Relaxed crystal structures

Cs2Li5Sb2 (P-3m1), relaxed in r2SCAN+rVV10:
{"group": "P-3m1", "cell": {"a": 4.71, "c": 14.901}, "sites": [["Li", "1a", 0, 0, 0], ["Li", "2c", 0, 0, 0.169], ["Li", "2d", "1/3", "2/3", 0.9312], ["Sb", "2d", "1/3", "2/3", 0.1308], ["Cs", "2d", "1/3", "2/3", 0.6615]]}

CsLi2Sb (P-3m1), relaxed in r2SCAN+rVV10:
{"group": "P-3m1", "cell": {"a": 4.894, "c": 11.757}, "sites": [["Li", "2c", 0, 0, 0.1454], ["Li", "2d", "1/3", "2/3", 0.9325], ["Sb", "2d", "1/3", "2/3", 0.1722], ["Cs", "2d", "1/3", "2/3", 0.6272]]}

CsNaLiSb (P-3m1), relaxed in r2SCAN+rVV10:
{"group": "P-3m1", "cell": {"a": 5.108, "c": 11.877}, "sites": [["Li", "2c", 0, 0, 0.1789], ["Na", "2d", "1/3", "2/3", 0.9275], ["Sb", "2d", "1/3", "2/3", 0.1968], ["Cs", "2d", "1/3", "2/3", 0.6128]]}

Cs2Li6Sb2Te (R-3m), relaxed in r2SCAN+rVV10:
{"group": "R-3m", "cell": {"a": 4.81, "c": 46.827}, "sites": [["Te", "3a", 0, 0, 0], ["Sb", "6c", 0, 0, 0.2513], ["Li", "6c", 0, 0, 0.3126], ["Li", "6c", 0, 0, 0.0585], ["Li", "6c", 0, 0, 0.407], ["Cs", "6c", 0, 0, 0.1332]]}

Cs2Li7Sb3 (R3m), relaxed in r2SCAN+rVV10:
{"group": "R3m", "cell": {"a": 4.803, "c": 48.84}, "sites": [["Sb", "3a", 0, 0, 0], ["Sb", "3a", 0, 0, 0.7506], ["Sb", "3a", 0, 0, 0.5827], ["Li", "3a", 0, 0, 0.6941], ["Li", "3a", 0, 0, 0.6392], ["Li", "3a", 0, 0, 0.0585], ["Li", "3a", 0, 0, 0.9414], ["Li", "3a", 0, 0, 0.3333], ["Li", "3a", 0, 0, 0.4095], ["Li", "3a", 0, 0, 0.257], ["Cs", "3a", 0, 0, 0.1326], ["Cs", "3a", 0, 0, 0.8672]]}

CsLi2Sb (R-3m), relaxed in r2SCAN+rVV10:
{"group": "R-3m", "cell": {"a": 4.877, "c": 36.736}, "sites": [["Li", "6c", 0, 0, 0.0465], ["Li", "6c", 0, 0, 0.3115], ["Sb", "6c", 0, 0, 0.3883], ["Cs", "6c", 0, 0, 0.2134]]}

CsNaLiSb (R-3m), relaxed in r2SCAN+rVV10:
{"group": "R-3m", "cell": {"a": 5.081, "c": 36.909}, "sites": [["Li", "6c", 0, 0, 0.0579], ["Na", "6c", 0, 0, 0.3098], ["Sb", "6c", 0, 0, 0.3967], ["Cs", "6c", 0, 0, 0.2078]]}

CsNaAgSb (P-3m1), relaxed in r2SCAN+rVV10:
{"group": "P-3m1", "cell": {"a": 4.99, "c": 11.924}, "sites": [["Ag", "2c", 0, 0, 0.1804], ["Na", "2d", "1/3", "2/3", 0.9293], ["Sb", "2d", "1/3", "2/3", 0.198], ["Cs", "2d", "1/3", "2/3", 0.6134]]}

CsLi2Sb (Cmcm), relaxed in r2SCAN+rVV10:
{"group": "Cmcm", "cell": {"a": 4.827, "b": 14.49, "c": 7.657}, "sites": [["Cs", "4c", 0, 0.0689, 0.25], ["Li", "8f", 0, 0.2941, 0.067], ["Sb", "4c", 0, 0.8028, 0.25]]}

CsNaLiSb (Pmn21), relaxed in r2SCAN+rVV10:
{"group": "Pmn2_1", "cell": {"a": 5.099, "b": 7.127, "c": 7.656}, "sites": [["Cs", "2a", 0, 0.107, 0.25], ["Li", "2a", 0, 0.5888, 0.0463], ["Na", "2a", 0, 0.6178, 0.4441], ["Sb", "2a", 0, 0.3348, 0.7356]]}

CsNaLiSb (P21/m), relaxed in r2SCAN+rVV10:
{"group": "P2_1/m", "cell": {"a": 7.78, "b": 5.047, "c": 6.986, "beta": 93.22}, "sites": [["Cs", "2e", 0.2255, 0.25, 0.1058], ["Li", "2e", 0.0672, 0.25, 0.5772], ["Na", "2e", 0.464, 0.25, 0.6311], ["Sb", "2e", 0.7636, 0.25, 0.3422]]}
